Relaxed surfaces of Zr5N7Li2 (I4/mmm)

Miller indices refer to the conventional cell with roughly a = 3.2 Å, c = 31.4 Å. A slab's termination, or an adsorbate's site, needn't be the most stable one. Unless it was free, the lattice is the bulk crystal's, which may come from another functional.

A (001) slab (2 Li, 7 N and 5 Zr atoms), relaxed in PBEsol:
14
Lattice="3.1686 0 0 0 3.1686 0 0 0 28.6657" pbc="T T F"
N 0 0 7.535
Zr 1.584 1.584 7.767
Li 0 0 9.721
N 1.584 1.584 9.774
Zr 1.584 1.584 11.75
N 0 0 12.121
Zr 0 0 14.333
N 1.584 1.584 14.333
N 0 0 16.544
Zr 1.584 1.584 16.916
Li 0 0 18.944
N 1.584 1.584 18.892
Zr 1.584 1.584 20.899
N 0 0 21.131
